Relaxed structures from a DFT study of one H2 molecule in amorphous SiOCN with 11% H (modelled as Si40O40N18C10H14)

They can include metastable forms, forms that only their symmetry keeps from distorting, and reference structures, such as a clean host or a free molecule. Many lattices were held, and may come from another functional. Learned potentials proposed many of the starting structures, and made any amorphous part.

A cell of the film with one added H2 (10 C, 16 H, 18 N, 40 O and 40 Si atoms), relaxed in r2SCAN+rVV10:
124
Lattice="11.2097 -0.1051 0.1623 -0.1026 11.5566 -0.0833 0.1609 -0.0828 11.475" pbc="T T T"
H 6.251 1.812 0.18
Si 4.418 4.353 0.151
Si 5.142 7.06 0.18
O -0.007 1.257 0.344
C 6.144 0.73 0.364
O 10.267 9.05 0.449
Si 0.534 9.826 0.443
Si 3.444 9.267 0.488
Si 8.217 7.203 0.6
N 1.831 8.712 0.62
C 6.683 6.16 0.738
Si 7.915 0.323 0.947
Si 4.336 0.573 0.956
H 0.301 3.719 1.037
O 4.49 8.193 1.128
O 8.803 1.672 1.307
O 3.824 10.62 1.325
H 1.671 8.145 1.455
Si 10.391 1.674 1.782
N 0.034 3.244 1.895
N 4.84 4.248 1.894
O 0.499 10.409 1.993
O 8.853 7.194 2.06
O 4.059 1.69 2.17
O 7.777 10.93 2.196
Si 6.143 5.349 2.289
N 7.614 4.635 2.843
Si 4.486 3.019 3.103
Si 8.746 5.944 3.078
N 10.484 0.731 3.201
O 10.157 5.24 3.178
O 5.786 6.472 3.448
Si 11.179 4.035 3.475
Si 10.871 10.698 3.483
O 6.873 8.904 3.566
Si 7.895 10.161 3.615
O 5.94 2.788 3.838
H 3.482 8.292 3.787
O 8.393 2.068 3.943
O 1.142 5.061 3.938
H 0.759 7.954 3.889
N 9.541 9.621 3.879
Si 7.439 3.375 4.005
H 3.147 8.921 4.014
Si 6.677 7.506 4.367
Si 9.853 1.627 4.492
H 2.367 3.003 4.529
O 10.753 2.972 4.637
C 8.421 6.861 4.582
C 3.405 3.302 4.734
O 0.562 10.921 4.731
C 0.265 7.713 4.84
Si 9.673 8.218 4.937
O 7.414 11.037 4.926
H 3.81 2.443 5.302
Si 0.597 5.921 5.267
N 7.88 4.052 5.508
H 0.755 8.357 5.586
O 5.882 7.807 5.743
Si 8.697 5.551 5.788
N 9.791 0.628 5.874
O 4.101 5.977 6.012
Si 3.18 4.634 6.182
N 10.359 5.25 6.192
Si 8.199 0.199 6.306
O 1.736 5.431 6.318
Si 11.285 -0.106 6.379
O 9.162 8.662 6.437
O 7.395 1.58 6.651
O 0.82 1.296 6.836
Si 4.842 7.186 6.816
Si 7.768 3.143 6.955
O 7.939 6.124 7.07
O 0.047 10.437 7.32
O 8.248 10.815 7.536
O 3.333 3.85 7.644
O 4.117 8.439 7.556
H 3.295 11.34 7.603
Si 10.502 4.485 7.727
H 1.582 7.643 7.818
Si 8.621 9.248 7.842
N 9.191 3.385 7.909
N 6.562 3.882 7.936
O 0.558 3.654 7.977
O 5.502 6.36 8.024
Si 6.883 5.559 8.138
Si 0.612 2.056 8.278
O 7.181 8.728 8.445
N 3.154 10.871 8.49
C 1.639 8.316 8.68
Si 0.291 9.569 8.74
O 10.554 5.717 8.82
Si 3.276 9.188 8.756
O 4.768 2.114 9.004
Si 3.316 2.916 9.011
N 2.071 1.718 9.074
C 9.797 8.701 9.198
Si 6.16 2.884 9.271
O 7.51 1.931 9.436
N 10.419 1.54 9.462
Si 9.018 2.615 9.472
C 7.752 6.186 9.576
Si 9.541 6.73 9.571
H 1.494 7.698 9.579
Si 2.494 0.217 9.844
Si 7.036 7.862 9.804
O 5.51 7.712 10.231
C 0.769 10.757 10.211
O 3.721 9.382 10.347
N 6.002 3.903 10.646
Si 10.681 0.339 10.698
H 6.268 0.219 10.822
C 3.097 3.602 10.761
N 8.811 3.779 10.762
H 2.399 4.449 10.769
Si 7.42 4.881 10.869
Si 9.264 9.425 10.853
O 3.446 0.663 11.141
H 9.664 4.259 11.051
N 9.058 11.121 11.072
O 9.687 6.513 11.212
N 7.86 8.53 11.228
H 2.602 2.763 11.251
O 4.184 5.848 11.457

A cell of the film with one added H2 (10 C, 16 H, 18 N, 40 O and 40 Si atoms), relaxed in r2SCAN+rVV10:
124
Lattice="11.2097 -0.1051 0.1623 -0.1026 11.5566 -0.0833 0.1609 -0.0828 11.475" pbc="T T T"
H 6.252 1.813 0.178
Si 4.416 4.362 0.155
Si 5.146 7.068 0.184
C 6.142 0.733 0.366
Si 0.537 9.828 0.444
O 11.201 1.154 0.509
O 10.269 9.052 0.451
Si 3.449 9.279 0.478
Si 8.22 7.205 0.602
N 1.838 8.718 0.61
C 6.685 6.163 0.74
Si 7.913 0.324 0.95
Si 4.334 0.581 0.956
H 0.294 3.722 1.045
O 4.507 8.217 1.12
O 8.801 1.673 1.31
O 3.816 10.63 1.324
H 1.686 8.138 1.437
Si 10.388 1.674 1.785
N 0.029 3.243 1.902
N 4.842 4.25 1.895
O 0.502 10.407 1.995
O 8.855 7.196 2.063
O 4.057 1.697 2.171
O 7.776 10.932 2.2
Si 6.146 5.349 2.29
N 7.617 4.634 2.844
Si 4.485 3.023 3.105
Si 8.747 5.945 3.081
H 2.693 6.664 3.099
H 3.223 7.189 3.054
N 10.481 0.729 3.203
O 10.159 5.242 3.181
O 5.795 6.473 3.448
Si 11.17 4.03 3.483
Si 10.873 10.697 3.484
O 6.874 8.906 3.568
Si 7.896 10.163 3.618
O 5.938 2.791 3.841
O 8.388 2.064 3.946
H 0.753 7.947 3.882
N 9.542 9.621 3.88
Si 7.439 3.375 4.007
O 1.134 5.047 3.953
Si 6.68 7.507 4.369
Si 9.848 1.622 4.494
H 2.367 3.004 4.533
O 10.743 2.969 4.644
C 8.423 6.863 4.585
C 3.405 3.306 4.736
O 0.562 10.922 4.732
C 0.266 7.713 4.839
Si 9.674 8.22 4.94
O 7.414 11.036 4.931
H 3.813 2.448 5.305
Si 0.595 5.922 5.274
N 7.881 4.053 5.51
H 0.763 8.361 5.578
O 5.879 7.811 5.741
Si 8.696 5.553 5.79
N 9.79 0.625 5.876
O 4.105 5.977 6.015
Si 3.18 4.637 6.185
N 10.357 5.253 6.198
Si 8.198 0.198 6.311
O 1.738 5.44 6.323
Si 11.285 -0.107 6.381
O 9.164 8.665 6.439
O 7.398 1.582 6.654
O 0.818 1.296 6.84
Si 4.843 7.189 6.818
Si 7.767 3.145 6.958
O 7.936 6.128 7.07
O 0.049 10.436 7.322
O 8.248 10.816 7.541
O 3.331 3.854 7.647
O 4.117 8.443 7.554
H 3.244 11.338 7.588
Si 10.5 4.487 7.732
H 1.583 7.643 7.824
Si 8.622 9.249 7.844
N 9.189 3.389 7.914
N 6.56 3.885 7.936
O 0.557 3.656 7.977
O 5.503 6.364 8.027
Si 6.882 5.562 8.14
Si 0.609 2.058 8.28
O 7.182 8.729 8.446
N 3.146 10.877 8.485
C 1.641 8.318 8.684
Si 0.292 9.571 8.743
O 10.556 5.719 8.825
Si 3.276 9.195 8.753
O 4.765 2.119 9.009
Si 3.313 2.921 9.014
N 2.068 1.724 9.077
C 9.799 8.703 9.2
Si 6.157 2.889 9.273
O 7.506 1.936 9.441
N 10.416 1.543 9.465
Si 9.015 2.618 9.476
C 7.754 6.187 9.577
Si 9.543 6.732 9.574
H 1.499 7.702 9.584
Si 2.492 0.222 9.844
Si 7.037 7.863 9.805
O 5.511 7.709 10.229
C 0.768 10.761 10.212
O 3.732 9.396 10.339
N 5.998 3.911 10.647
Si 10.68 0.342 10.701
H 6.266 0.218 10.825
C 3.095 3.614 10.762
N 8.809 3.781 10.767
H 2.399 4.462 10.766
Si 7.419 4.885 10.871
Si 9.265 9.427 10.855
O 3.447 0.671 11.138
H 9.662 4.261 11.056
N 9.057 11.123 11.075
O 9.689 6.515 11.215
N 7.861 8.531 11.23
H 2.596 2.778 11.254
O 4.182 5.859 11.474

A cell of the film with one added H2 (10 C, 16 H, 18 N, 40 O and 40 Si atoms), relaxed in r2SCAN+rVV10:
124
Lattice="11.2097 -0.1051 0.1623 -0.1026 11.5566 -0.0833 0.1609 -0.0828 11.475" pbc="T T T"
H 6.274 1.76 0.193
Si 4.437 4.299 0.171
Si 5.16 7.009 0.205
C 6.162 0.679 0.379
O 0.004 1.206 0.366
O 10.29 8.994 0.466
Si 3.47 9.223 0.504
Si 0.554 9.781 0.461
Si 8.239 7.148 0.624
N 1.857 8.678 0.634
H 0.48 6.002 0.676
H 1.187 5.813 0.832
C 6.703 6.109 0.761
Si 7.929 0.269 0.965
Si 4.357 0.525 0.974
H 0.288 3.684 1.069
O 4.506 8.143 1.15
O 8.814 1.618 1.328
O 3.853 10.571 1.346
H 1.695 8.098 1.458
Si 10.4 1.621 1.806
N 0.034 3.192 1.922
N 4.858 4.194 1.914
O 0.514 10.357 2.013
O 8.894 7.124 2.076
O 4.079 1.639 2.189
O 7.791 10.877 2.215
Si 6.159 5.296 2.311
N 7.629 4.581 2.863
Si 4.508 2.965 3.124
Si 8.76 5.886 3.106
N 10.499 0.675 3.222
O 10.16 5.169 3.249
Si 11.199 3.972 3.508
O 5.803 6.419 3.469
Si 10.887 10.644 3.503
O 6.888 8.852 3.583
Si 7.911 10.109 3.634
O 5.963 2.729 3.856
H 0.773 7.895 3.894
N 9.556 9.566 3.897
O 8.423 2.023 3.966
Si 7.46 3.322 4.025
O 1.164 5.004 3.957
Si 6.69 7.455 4.387
Si 9.879 1.571 4.518
H 2.39 2.947 4.55
C 8.433 6.813 4.603
O 10.793 2.904 4.673
C 3.428 3.248 4.755
O 0.579 10.865 4.75
C 0.285 7.659 4.851
O 7.433 10.985 4.946
Si 9.69 8.165 4.956
H 3.833 2.39 5.324
Si 0.616 5.867 5.284
N 7.898 4.003 5.529
H 0.778 8.308 5.592
Si 8.716 5.502 5.808
O 5.891 7.76 5.76
N 9.811 0.57 5.897
O 4.12 5.924 6.034
Si 3.199 4.58 6.202
N 10.378 5.201 6.213
Si -0.007 11.497 6.155
Si 8.218 0.145 6.327
O 1.755 5.379 6.336
O 9.184 8.61 6.457
O 7.42 1.53 6.669
Si 4.859 7.134 6.839
O 0.84 1.237 6.858
Si 7.788 3.093 6.975
O 7.96 6.074 7.092
O 0.071 10.378 7.341
O 4.132 8.385 7.578
O 8.264 10.76 7.556
H 3.254 11.275 7.609
O 3.353 3.796 7.663
Si 10.523 4.433 7.746
N 9.211 3.336 7.93
H 1.6 7.582 7.855
Si 8.639 9.194 7.862
O 0.578 3.6 7.993
N 6.582 3.83 7.956
O 5.523 6.309 8.045
Si 6.902 5.508 8.159
Si 0.631 2.003 8.297
O 7.2 8.674 8.468
N 3.167 10.819 8.509
C 1.658 8.261 8.712
O 10.576 5.664 8.842
Si 3.294 9.136 8.779
Si 0.31 9.515 8.763
O 4.791 2.059 9.023
Si 3.338 2.86 9.029
N 2.09 1.666 9.093
C 9.816 8.648 9.217
Si 6.181 2.832 9.291
N 10.437 1.489 9.481
O 7.53 1.88 9.457
Si 9.038 2.565 9.491
C 7.771 6.133 9.598
Si 9.56 6.677 9.588
H 1.514 7.649 9.615
Si 7.055 7.808 9.828
Si 2.511 0.165 9.865
C 0.785 10.709 10.231
O 5.53 7.657 10.255
O 3.752 9.338 10.364
Si 10.697 0.289 10.719
N 6.022 3.851 10.667
H 6.284 0.166 10.838
C 3.121 3.548 10.776
N 8.832 3.726 10.784
H 2.425 4.396 10.774
Si 7.44 4.829 10.891
Si 9.285 9.371 10.874
H 9.686 4.207 11.069
N 9.075 11.067 11.092
O 3.463 0.609 11.161
O 9.705 6.46 11.229
H 2.618 2.716 11.269
N 7.881 8.476 11.253
O 4.202 5.796 11.484

A cell of the film with one added H2 (10 C, 16 H, 18 N, 40 O and 40 Si atoms), relaxed in r2SCAN+rVV10:
124
Lattice="11.2097 -0.1051 0.1623 -0.1026 11.5566 -0.0833 0.1609 -0.0828 11.475" pbc="T T T"
H 6.262 1.824 0.117
Si 4.415 4.39 0.125
Si 5.14 7.097 0.158
C 6.155 0.745 0.314
O -0.007 1.283 0.328
O 10.267 9.072 0.423
Si 0.531 9.855 0.426
Si 3.445 9.306 0.462
Si 8.22 7.233 0.579
N 1.834 8.749 0.597
C 6.682 6.197 0.716
Si 7.916 0.35 0.921
Si 4.353 0.608 0.908
H 0.357 3.709 1.034
O 4.487 8.23 1.106
O 8.803 1.699 1.286
O 3.826 10.662 1.295
H 1.676 8.168 1.422
Si 10.389 1.695 1.769
N 0.053 3.252 1.89
N 4.834 4.299 1.868
O 8.862 7.218 2.037
O 0.482 10.421 1.981
O 4.111 1.748 2.1
O 7.764 10.962 2.173
Si 6.138 5.39 2.266
N 7.606 4.669 2.818
Si 4.495 3.062 3.067
Si 8.742 5.97 3.057
N 10.469 0.747 3.187
H 1.941 1.128 3.228
O 10.141 5.244 3.16
O 5.78 6.505 3.43
Si 11.178 4.055 3.462
O 6.854 8.934 3.54
Si 10.848 10.711 3.467
Si 7.877 10.19 3.59
H 2.323 0.677 3.676
O 5.941 2.822 3.813
N 9.516 9.639 3.849
O 8.396 2.107 3.918
O 1.135 5.092 3.915
H 0.752 7.98 3.857
Si 7.438 3.41 3.981
Si 6.669 7.537 4.346
Si 9.848 1.652 4.476
H 2.369 3.064 4.496
O 10.758 2.991 4.625
C 8.414 6.89 4.559
C 3.409 3.349 4.702
O 0.514 10.897 4.733
C 0.26 7.743 4.811
Si 9.664 8.245 4.912
O 7.4 11.068 4.903
Si 0.594 5.953 5.245
H 3.797 2.48 5.267
N 7.877 4.085 5.486
H 0.748 8.393 5.553
O 5.879 7.844 5.724
Si 8.693 5.583 5.766
N 9.778 0.657 5.86
O 4.1 6.016 5.992
Si 3.183 4.671 6.156
N 10.356 5.282 6.169
Si 8.184 0.227 6.285
O 1.736 5.466 6.293
Si 11.263 -0.09 6.368
O 9.164 8.693 6.414
O 7.388 1.613 6.625
O 0.813 1.312 6.811
Si 4.843 7.221 6.799
Si 7.763 3.175 6.932
O 7.938 6.157 7.049
O 0.032 10.467 7.319
O 4.114 8.472 7.536
O 8.236 10.841 7.512
O 3.331 3.882 7.617
H 3.231 11.354 7.56
Si 10.499 4.513 7.702
H 1.576 7.67 7.801
Si 8.619 9.275 7.819
N 9.188 3.416 7.887
O 0.555 3.679 7.941
N 6.559 3.915 7.912
O 5.501 6.393 8.006
Si 6.881 5.591 8.117
Si 0.608 2.082 8.249
O 7.18 8.754 8.423
N 3.143 10.9 8.461
C 1.636 8.342 8.664
Si 3.271 9.219 8.734
Si 0.287 9.594 8.729
O 10.553 5.742 8.798
N 2.068 1.75 9.047
O 4.765 2.149 8.981
Si 3.312 2.949 8.985
Si 6.157 2.917 9.247
C 9.794 8.726 9.177
N 10.418 1.571 9.441
O 7.507 1.964 9.409
Si 9.016 2.646 9.449
Si 9.54 6.755 9.55
C 7.75 6.215 9.556
H 1.495 7.722 9.562
Si 2.492 0.247 9.817
Si 7.036 7.892 9.784
O 5.51 7.751 10.21
C 0.769 10.787 10.194
O 3.722 9.421 10.321
N 6 3.934 10.625
Si 10.683 0.37 10.678
C 3.094 3.637 10.736
N 8.808 3.807 10.742
H 2.394 4.483 10.744
H 6.289 0.219 10.778
Si 7.418 4.912 10.849
Si 9.265 9.452 10.83
H 9.661 4.281 11.04
O 3.453 0.696 11.103
N 9.062 11.148 11.05
H 2.601 2.797 11.226
O 9.686 6.539 11.191
N 7.861 8.56 11.209
O 4.182 5.886 11.425

A cell of the film with one added H2 (10 C, 16 H, 18 N, 40 O and 40 Si atoms), relaxed in r2SCAN+rVV10:
124
Lattice="11.5978 0.2171 0.1081 0.2184 11.4868 0.0479 0.108 0.0469 11.7764" pbc="T T T"
O 9.177 3.057 0.12
Si 4.699 10.036 0.147
Si 2.886 4.26 0.173
Si 7.198 6.718 0.242
N 6.407 10.635 0.158
O 1.509 5.124 0.38
Si 4.392 6.963 0.362
O 4.78 1.912 0.677
N 8.318 5.529 0.767
O 11.506 2.356 0.93
Si 6.091 2.78 1.065
O 5.855 6.906 1.16
O 3.055 7.16 1.204
O 7.149 1.561 1.372
Si 0.533 5.573 1.622
O 4.057 9.754 1.618
Si 7.113 11.436 1.588
O 3.202 3.731 1.676
O 11.717 7.373 1.77
N 10.842 4.678 2.016
O 8.611 10.887 2.06
Si 9.171 5.104 2.182
O 5.798 3.832 2.295
Si 11.369 3.069 2.431
O 8.388 3.795 2.779
Si 2.781 6.875 2.766
O 10.833 9.461 2.856
O 6.126 11.242 2.875
Si 0.367 8.098 3.008
O 1.232 2.792 3.054
Si 2.422 3.922 3.08
C 1.603 5.516 3.095
O 8.163 8.598 3.051
Si 9.248 9.831 3.116
N 2.103 8.433 3.217
Si 3.519 9.52 3.166
O 4.623 1.95 3.328
O 9.243 6.315 3.252
O 4.249 6.432 3.28
H 2.481 0.386 3.412
O 10.358 2.441 3.549
H 5.864 9.208 3.526
Si 5.076 3.45 3.716
Si 4.844 0.462 3.865
Si 8.226 7.286 4.032
C 3.378 11.168 3.954
Si 8.888 2.975 4.104
C 5.025 8.845 4.127
N 3.587 4.062 4.329
N 6.838 6.356 4.437
Si 5.239 7.061 4.407
H 7.992 0.651 4.468
O 11.641 7.437 4.508
Si 0.779 5.764 4.696
O 9.362 10.331 4.681
C 8.128 1.57 5.034
N 6.146 3.582 5.045
H 3.057 11.056 4.996
H 5.089 9.373 5.088
O 5.524 0.735 5.33
N 8.749 4.253 5.301
O 11.388 4.791 5.327
O 8.832 7.916 5.389
Si 7.17 4.945 5.515
Si 3.497 5.088 5.742
H 8.925 1.34 5.759
Si 6.484 1.998 5.794
O 1.98 5.71 5.822
N 4.529 6.479 5.862
Si 9.376 9.335 5.976
Si 10.073 4.616 6.276
H 11.787 8.714 6.399
H 2.793 8.648 6.557
O 9.762 6.061 6.874
O 6.489 8.119 6.921
H 2.756 9.292 6.931
O 3.988 4.18 7.005
C 10.871 8.843 6.975
O 8.312 9.925 7.083
Si 5.533 6.819 7.201
N 6.102 2.337 7.439
O 10.155 3.457 7.446
C 6.702 5.358 7.353
Si 5.471 3.956 7.696
Si 10.311 7.26 7.83
H 11.057 9.582 7.768
Si 7.534 8.807 7.986
O 4.73 7.298 8.555
N 11.453 6.365 8.791
C 8.744 7.628 8.773
Si 6.644 1.648 8.935
Si 9.496 3.207 8.94
Si 7.808 5.967 8.905
H 0.777 6.539 8.866
O 8.069 2.445 9.075
H 11.557 2.155 9.325
O 5.115 4.14 9.257
O 7.36 11.635 9.256
N 6.588 9.251 9.369
C 9.036 4.831 9.726
Si 5.591 7.921 9.827
H 9.761 10.615 9.755
O 5.343 1.704 9.907
N 10.701 2.307 9.855
H 2.748 3.106 9.951
Si 10.61 5.753 10.172
C 6.596 6.371 10.315
Si 7.371 10.449 10.385
Si 9.206 8.239 10.536
Si 5.599 4.863 10.61
C 9.235 10.087 10.554
N 3.004 2.885 10.914
O 11.338 4.577 11.028
O 10.356 7.153 11.021
Si 4.193 1.584 11.051
H 2.924 11.216 11.076
N 4.671 8.465 11.159
N 3.921 11.398 11.174
Si 10.84 3.044 11.407
Si 8.302 4.29 11.38
N 4.222 5.423 11.449
N 6.663 3.774 11.471
H 9.608 10.447 11.521
O 8.097 8.15 11.767

A cell of the film with one added H2 (10 C, 16 H, 18 N, 40 O and 40 Si atoms), relaxed in r2SCAN+rVV10:
124
Lattice="11.5978 0.2171 0.1081 0.2184 11.4868 0.0479 0.108 0.0469 11.7764" pbc="T T T"
O 9.171 3.056 0.108
Si 4.695 10.039 0.134
N 6.403 10.637 0.147
Si 2.881 4.263 0.159
Si 7.193 6.718 0.229
Si 4.388 6.964 0.349
O 1.504 5.127 0.366
O 4.775 1.913 0.665
N 8.313 5.529 0.754
O 11.501 2.356 0.918
Si 6.086 2.781 1.053
O 5.85 6.906 1.148
O 3.052 7.162 1.192
O 7.144 1.563 1.361
Si 0.529 5.575 1.609
O 4.05 9.758 1.605
Si 7.109 11.439 1.577
O 3.197 3.734 1.662
O 11.714 7.376 1.756
N 10.838 4.681 2.004
O 8.607 10.891 2.051
Si 9.167 5.106 2.17
O 5.794 3.832 2.284
Si 11.365 3.071 2.419
O 8.384 3.796 2.767
Si 2.777 6.877 2.753
O 10.83 9.462 2.841
O 6.12 11.244 2.863
O 1.229 2.794 3.04
Si 0.364 8.1 2.995
O 8.161 8.601 3.042
Si 2.418 3.924 3.067
C 1.599 5.518 3.081
Si 9.246 9.834 3.106
O 9.238 6.318 3.238
N 2.099 8.435 3.205
Si 3.515 9.521 3.152
O 4.615 1.951 3.317
O 4.244 6.433 3.268
H 2.473 0.385 3.414
O 10.354 2.443 3.538
H 5.861 9.206 3.507
Si 5.071 3.451 3.705
Si 4.839 0.464 3.854
C 3.375 11.166 3.948
Si 8.224 7.288 4.021
Si 8.884 2.977 4.092
C 5.023 8.846 4.111
N 3.582 4.065 4.317
N 6.835 6.359 4.426
Si 5.235 7.062 4.396
H 7.991 0.653 4.458
O 11.635 7.438 4.494
Si 0.775 5.765 4.683
O 9.364 10.332 4.671
C 8.126 1.573 5.023
N 6.143 3.583 5.032
H 3.06 11.049 4.993
H 5.092 9.376 5.071
O 5.522 0.737 5.318
N 8.745 4.256 5.289
O 11.383 4.791 5.312
O 8.834 7.917 5.378
Si 7.166 4.947 5.503
H 8.922 1.344 5.749
Si 3.492 5.092 5.73
Si 6.482 2 5.782
O 1.974 5.709 5.809
N 4.524 6.483 5.85
Si 9.379 9.334 5.966
Si 10.07 4.617 6.264
H 11.793 8.712 6.392
O 9.762 6.061 6.863
O 6.487 8.122 6.909
O 3.984 4.183 6.993
C 10.875 8.843 6.967
O 8.315 9.925 7.073
Si 5.528 6.823 7.188
C 6.698 5.361 7.341
N 6.097 2.338 7.427
O 10.152 3.458 7.433
Si 5.467 3.958 7.683
Si 10.311 7.26 7.821
H 11.057 9.581 7.76
Si 7.533 8.809 7.974
O 4.724 7.308 8.541
N 11.451 6.365 8.783
C 8.742 7.629 8.761
Si 6.64 1.649 8.923
Si 9.492 3.208 8.927
Si 7.805 5.968 8.893
H 0.771 6.545 8.866
O 8.065 2.447 9.061
O 5.111 4.14 9.244
O 7.358 11.637 9.244
H 11.552 2.151 9.313
N 6.586 9.253 9.357
C 9.032 4.831 9.713
H 9.762 10.615 9.746
N 10.697 2.308 9.843
Si 5.589 7.924 9.815
O 5.339 1.704 9.895
H 2.741 3.106 9.938
Si 10.605 5.752 10.162
C 6.591 6.373 10.302
Si 7.369 10.451 10.374
Si 9.202 8.24 10.525
C 9.233 10.087 10.545
Si 5.594 4.864 10.597
H 1.701 8.724 10.551
N 3 2.886 10.901
Si 4.187 1.585 11.038
O 11.333 4.575 11.018
O 10.351 7.152 11.012
H 1.107 8.595 10.987
N 4.67 8.467 11.147
H 2.918 11.216 11.07
N 3.916 11.399 11.161
Si 10.835 3.043 11.395
Si 8.297 4.29 11.367
N 4.217 5.426 11.435
N 6.658 3.776 11.459
H 9.606 10.447 11.512
O 8.092 8.151 11.756

A cell of the film with one added H2 (10 C, 16 H, 18 N, 40 O and 40 Si atoms), relaxed in r2SCAN+rVV10:
124
Lattice="11.5978 0.2171 0.1081 0.2184 11.4868 0.0479 0.108 0.0469 11.7764" pbc="T T T"
O 9.174 3.041 0.113
Si 4.698 10.018 0.144
Si 2.883 4.242 0.168
Si 7.195 6.702 0.235
N 6.405 10.619 0.154
O 1.506 5.106 0.374
Si 4.39 6.945 0.359
O 4.777 1.894 0.672
N 8.316 5.514 0.759
O 11.504 2.341 0.923
Si 6.087 2.764 1.06
O 5.853 6.891 1.156
O 3.051 7.144 1.199
O 7.146 1.545 1.37
Si 0.529 5.557 1.615
O 4.057 9.736 1.616
Si 7.11 11.421 1.584
O 3.195 3.71 1.671
O 11.714 7.357 1.764
N 10.837 4.663 2.01
O 8.609 10.873 2.055
Si 9.166 5.09 2.176
O 5.793 3.817 2.289
Si 11.363 3.053 2.424
O 8.382 3.78 2.771
Si 2.776 6.859 2.76
O 10.828 9.443 2.851
O 6.123 11.226 2.871
Si 0.363 8.081 3.002
O 8.157 8.584 3.046
O 1.225 2.776 3.05
Si 2.416 3.904 3.075
C 1.598 5.499 3.089
Si 9.244 9.816 3.111
O 9.236 6.301 3.245
N 2.098 8.417 3.211
Si 3.514 9.504 3.161
O 4.621 1.934 3.32
O 4.244 6.416 3.274
H 2.474 0.371 3.409
O 10.35 2.425 3.54
H 5.859 9.209 3.551
Si 5.07 3.435 3.709
Si 4.839 0.447 3.858
C 3.373 11.152 3.949
Si 8.22 7.272 4.026
Si 8.881 2.959 4.095
C 5.013 8.831 4.133
N 3.581 4.045 4.324
N 6.832 6.342 4.432
Si 5.232 7.045 4.404
H 7.981 0.636 4.456
O 11.636 7.419 4.502
Si 0.774 5.746 4.69
O 9.358 10.317 4.676
C 8.121 1.554 5.023
N 6.14 3.567 5.038
H 3.054 11.04 4.993
H 5.058 9.347 5.102
O 5.516 0.722 5.325
N 8.742 4.236 5.294
O 11.38 4.774 5.318
O 8.828 7.902 5.383
Si 7.163 4.93 5.509
H 8.918 1.319 5.746
Si 3.49 5.071 5.738
Si 6.48 1.985 5.787
O 1.972 5.687 5.817
N 4.522 6.462 5.857
Si 9.373 9.32 5.97
Si 10.066 4.599 6.268
H 11.786 8.698 6.394
O 9.753 6.045 6.863
O 6.481 8.105 6.916
O 3.982 4.161 7.001
C 10.868 8.827 6.97
O 8.308 9.909 7.077
Si 5.524 6.805 7.196
C 6.695 5.343 7.348
N 6.098 2.322 7.433
O 10.149 3.441 7.438
H 4.374 11.278 7.485
Si 5.466 3.94 7.691
Si 10.305 7.241 7.821
H 11.05 9.563 7.765
Si 7.529 8.791 7.98
H 4.273 10.895 8.119
O 4.722 7.288 8.55
N 11.446 6.344 8.779
H 0.774 6.51 8.846
C 8.74 7.611 8.765
Si 6.64 1.629 8.928
Si 9.491 3.19 8.933
Si 7.803 5.95 8.899
O 8.067 2.425 9.068
O 7.353 11.615 9.248
H 11.554 2.141 9.316
O 5.11 4.124 9.252
N 6.585 9.232 9.366
C 9.031 4.814 9.719
H 9.758 10.6 9.748
N 10.699 2.292 9.847
Si 5.587 7.904 9.823
O 5.342 1.689 9.903
H 2.747 3.087 9.944
Si 10.605 5.736 10.163
C 6.591 6.355 10.31
Si 7.368 10.432 10.38
Si 9.203 8.223 10.528
C 9.232 10.071 10.547
Si 5.595 4.845 10.606
N 3.002 2.867 10.908
Si 4.191 1.567 11.045
O 11.335 4.561 11.021
O 10.354 7.137 11.011
H 2.924 11.196 11.065
N 4.668 8.448 11.155
N 3.921 11.379 11.17
Si 10.838 3.029 11.399
Si 8.299 4.274 11.373
N 4.22 5.405 11.448
N 6.661 3.757 11.466
H 9.607 10.43 11.514
O 8.096 8.134 11.76
